Relaxed structures from a DFT study of N on Si's site next to interstitial O in Si (Fd-3m)

They can include metastable forms, forms that only their symmetry keeps from distorting, and reference structures, such as a clean host or a free molecule. Many lattices were held, and may come from another functional. Learned potentials proposed many of the starting structures, and made any amorphous part.

A supercell with the defect (1 N, 1 O and 63 Si atoms, charge -1), relaxed in r2SCAN:
65
Lattice="10.8884 0 0 0 0 10.8885 0 -10.8885 0" pbc="T T T"
Si 3.376 -1.469 0.366
Si 5.735 -10.314 0.513
Si 0.601 -10.151 0.674
Si 8.81 -7.539 0.655
Si 3.359 -7.443 0.702
Si 6.215 -4.835 0.674
Si 0.732 -4.658 0.65
Si 8.788 -2.046 0.66
O 4.504 -2.334 1.138
Si 7.321 -0.69 1.929
Si 4.713 -8.844 2.024
Si 2.029 -6.058 2.048
Si 10.198 -3.371 2.02
Si 1.983 -0.581 2.018
Si 10.157 -8.831 2.055
Si 7.525 -6.182 2.051
Si 5.014 -3.507 2.165
Si 8.763 -10.236 3.342
Si 3.383 -10.191 3.423
Si 0.681 -7.476 3.395
Si 6.122 -7.527 3.392
Si 3.43 -4.754 3.419
Si 8.881 -4.781 3.389
Si 0.7 -2.03 3.37
Si 6.221 -2.058 3.517
Si 10.223 -0.671 4.726
Si 7.462 -8.883 4.771
Si 2.041 -8.827 4.791
Si 4.781 -6.163 4.768
Si 10.225 -6.13 4.77
Si 2.067 -3.373 4.763
Si 7.575 -3.432 4.813
Si 4.754 -0.69 4.778
Si 8.847 -7.51 6.111
Si 0.714 -4.763 6.115
Si 6.143 -4.791 6.112
Si 8.908 -2.037 6.123
Si 0.707 -10.208 6.158
Si 6.124 -10.247 6.162
Si 3.419 -7.516 6.181
Si 3.42 -2.045 6.173
Si 10.193 -8.858 7.497
Si 2.074 -6.1 7.505
Si 7.502 -6.138 7.482
Si 4.848 -3.392 7.479
Si 10.231 -3.411 7.472
Si 7.484 -0.767 7.483
Si 4.765 -8.911 7.567
Si 2.122 -0.65 7.581
Si 8.783 -10.222 8.827
Si 0.666 -7.462 8.827
Si 6.109 -7.469 8.846
Si 8.863 -4.768 8.84
Si 3.437 -4.698 8.84
Si 0.636 -2.002 8.813
Si 6.087 -2.019 8.883
Si 3.471 -10.212 9.107
Si 7.475 -3.408 10.147
Si 2.113 -3.213 10.132
Si 7.354 -8.931 10.202
Si 1.995 -8.791 10.225
Si 4.747 -6.103 10.221
Si 10.226 -6.102 10.205
Si 10.158 -0.661 10.203
N 4.273 -0.101 10.518

A supercell with the defect (1 N, 1 O and 63 Si atoms, charge -1), relaxed in HSE06:
65
Lattice="10.8884 0 0 0 0 10.8885 0 -10.8885 0" pbc="T T T"
Si 3.37 -1.464 0.372
Si 5.731 -10.313 0.514
Si 0.734 -4.657 0.647
Si 0.598 -10.144 0.671
Si 8.806 -7.539 0.653
Si 3.362 -7.44 0.7
Si 6.218 -4.827 0.669
Si 8.789 -2.047 0.654
O 4.471 -2.338 1.164
Si 7.32 -0.694 1.924
Si 4.713 -8.84 2.026
Si 7.523 -6.178 2.048
Si 2.03 -6.058 2.046
Si 10.199 -3.37 2.017
Si 1.975 -0.572 2.019
Si 10.153 -8.829 2.055
Si 5.012 -3.51 2.169
Si 8.762 -10.239 3.34
Si 3.382 -10.19 3.423
Si 0.681 -7.477 3.394
Si 6.124 -7.527 3.393
Si 3.432 -4.761 3.425
Si 8.883 -4.781 3.385
Si 0.7 -2.029 3.37
Si 6.223 -2.06 3.516
Si 10.223 -0.673 4.727
Si 7.463 -8.885 4.77
Si 2.041 -8.827 4.792
Si 4.781 -6.169 4.773
Si 10.228 -6.13 4.768
Si 2.069 -3.372 4.763
Si 7.578 -3.435 4.81
Si 4.756 -0.689 4.775
Si 8.85 -7.513 6.108
Si 0.716 -4.763 6.113
Si 6.146 -4.795 6.11
Si 8.908 -2.039 6.122
Si 6.127 -10.251 6.163
Si 0.709 -10.211 6.16
Si 3.419 -7.521 6.186
Si 3.427 -2.048 6.173
Si 10.194 -8.859 7.497
Si 2.075 -6.098 7.505
Si 7.506 -6.141 7.479
Si 4.859 -3.39 7.479
Si 10.231 -3.413 7.469
Si 7.482 -0.775 7.484
Si 4.77 -8.915 7.57
Si 2.128 -0.654 7.583
Si 8.781 -10.226 8.823
Si 0.666 -7.46 8.826
Si 6.111 -7.469 8.845
Si 8.864 -4.771 8.838
Si 3.441 -4.694 8.836
Si 0.635 -2.002 8.81
Si 6.071 -2.002 8.897
Si 3.476 -10.215 9.115
Si 7.475 -3.403 10.135
Si 2.114 -3.209 10.127
Si 7.353 -8.933 10.199
Si 1.997 -8.788 10.224
Si 4.751 -6.1 10.218
Si 10.226 -6.104 10.206
Si 10.159 -0.659 10.2
N 4.264 -0.092 10.537

A supercell with the defect (1 N, 1 O and 63 Si atoms, charge -1), relaxed in PBEsol:
65
Lattice="10.8884 0 0 0 0 10.8885 0 -10.8885 0" pbc="T T T"
Si 3.38 -1.468 0.358
Si 5.738 -10.313 0.513
Si 0.739 -4.651 0.645
Si 0.598 -10.154 0.671
Si 8.813 -7.539 0.652
Si 3.358 -7.447 0.702
Si 6.215 -4.838 0.67
Si 8.784 -2.048 0.663
O 4.534 -2.313 1.144
Si 7.316 -0.684 1.924
Si 4.714 -8.847 2.024
Si 2.028 -6.057 2.046
Si 10.198 -3.373 2.018
Si 1.982 -0.585 2.015
Si 10.158 -8.832 2.057
Si 7.525 -6.185 2.053
Si 5.023 -3.511 2.175
Si 8.757 -10.239 3.337
Si 3.382 -10.195 3.422
Si 0.684 -7.478 3.393
Si 6.12 -7.529 3.394
Si 3.428 -4.753 3.42
Si 8.884 -4.784 3.386
Si 0.696 -2.032 3.372
Si 6.23 -2.052 3.524
Si 10.22 -0.665 4.725
Si 7.461 -8.886 4.772
Si 2.042 -8.828 4.791
Si 4.779 -6.162 4.766
Si 10.227 -6.134 4.769
Si 2.064 -3.373 4.764
Si 7.585 -3.435 4.817
Si 4.75 -0.691 4.778
Si 8.849 -7.515 6.109
Si 0.716 -4.768 6.114
Si 6.146 -4.794 6.109
Si 8.911 -2.035 6.131
Si 6.123 -10.251 6.162
Si 0.709 -10.212 6.159
Si 3.42 -7.517 6.18
Si 3.419 -2.051 6.176
Si 10.19 -8.865 7.498
Si 2.074 -6.105 7.505
Si 7.504 -6.139 7.481
Si 4.853 -3.393 7.48
Si 10.236 -3.414 7.473
Si 7.471 -0.775 7.491
Si 4.768 -8.91 7.562
Si 2.128 -0.649 7.583
Si 8.775 -10.224 8.826
Si 0.66 -7.462 8.826
Si 6.109 -7.468 8.847
Si 8.857 -4.761 8.839
Si 3.437 -4.7 8.835
Si 0.635 -1.998 8.814
Si 6.046 -1.996 8.91
Si 3.475 -10.208 9.097
Si 7.461 -3.398 10.145
Si 2.123 -3.209 10.128
Si 7.354 -8.931 10.209
Si 1.994 -8.794 10.222
Si 4.743 -6.105 10.22
Si 10.225 -6.094 10.207
Si 10.151 -0.662 10.203
N 4.284 -0.095 10.509

A supercell with the defect (1 N, 1 O and 63 Si atoms, charge -1), relaxed in RPBE:
65
Lattice="10.8884 0 0 0 0 10.8885 0 -10.8885 0" pbc="T T T"
Si 3.367 -1.473 0.359
Si 5.747 -10.312 0.513
Si 0.736 -4.653 0.646
Si 0.599 -10.151 0.67
Si 8.814 -7.54 0.652
Si 3.36 -7.446 0.701
Si 6.222 -4.841 0.673
Si 8.787 -2.047 0.66
O 4.513 -2.341 1.136
Si 7.322 -0.686 1.926
Si 4.717 -8.846 2.024
Si 2.029 -6.058 2.045
Si 10.199 -3.372 2.019
Si 1.979 -0.582 2.019
Si 10.158 -8.832 2.057
Si 7.529 -6.187 2.054
Si 5.023 -3.523 2.179
Si 8.76 -10.239 3.339
Si 3.384 -10.193 3.422
Si 0.683 -7.477 3.392
Si 6.121 -7.528 3.395
Si 3.428 -4.76 3.425
Si 8.884 -4.782 3.387
Si 0.697 -2.031 3.372
Si 6.227 -2.054 3.522
Si 10.22 -0.667 4.727
Si 7.462 -8.886 4.772
Si 2.041 -8.827 4.79
Si 4.78 -6.164 4.771
Si 10.228 -6.132 4.77
Si 2.066 -3.373 4.764
Si 7.58 -3.435 4.816
Si 4.752 -0.69 4.778
Si 8.849 -7.512 6.109
Si 0.716 -4.765 6.115
Si 6.144 -4.79 6.114
Si 8.908 -2.035 6.128
Si 0.707 -10.209 6.157
Si 6.124 -10.25 6.163
Si 3.42 -7.517 6.181
Si 3.421 -2.049 6.175
Si 10.193 -8.86 7.497
Si 2.076 -6.1 7.506
Si 7.503 -6.139 7.482
Si 4.856 -3.385 7.485
Si 10.231 -3.414 7.471
Si 7.475 -0.773 7.49
Si 4.767 -8.909 7.562
Si 2.123 -0.648 7.577
Si 8.779 -10.221 8.824
Si 0.662 -7.458 8.826
Si 6.108 -7.468 8.847
Si 8.858 -4.763 8.84
Si 3.439 -4.696 8.838
Si 0.632 -1.998 8.809
Si 6.057 -1.992 8.911
Si 3.468 -10.207 9.091
Si 7.465 -3.4 10.144
Si 2.111 -3.213 10.126
Si 7.357 -8.93 10.205
Si 1.993 -8.791 10.221
Si 4.746 -6.103 10.221
Si 10.225 -6.096 10.208
Si 10.153 -0.66 10.202
N 4.28 -0.099 10.507
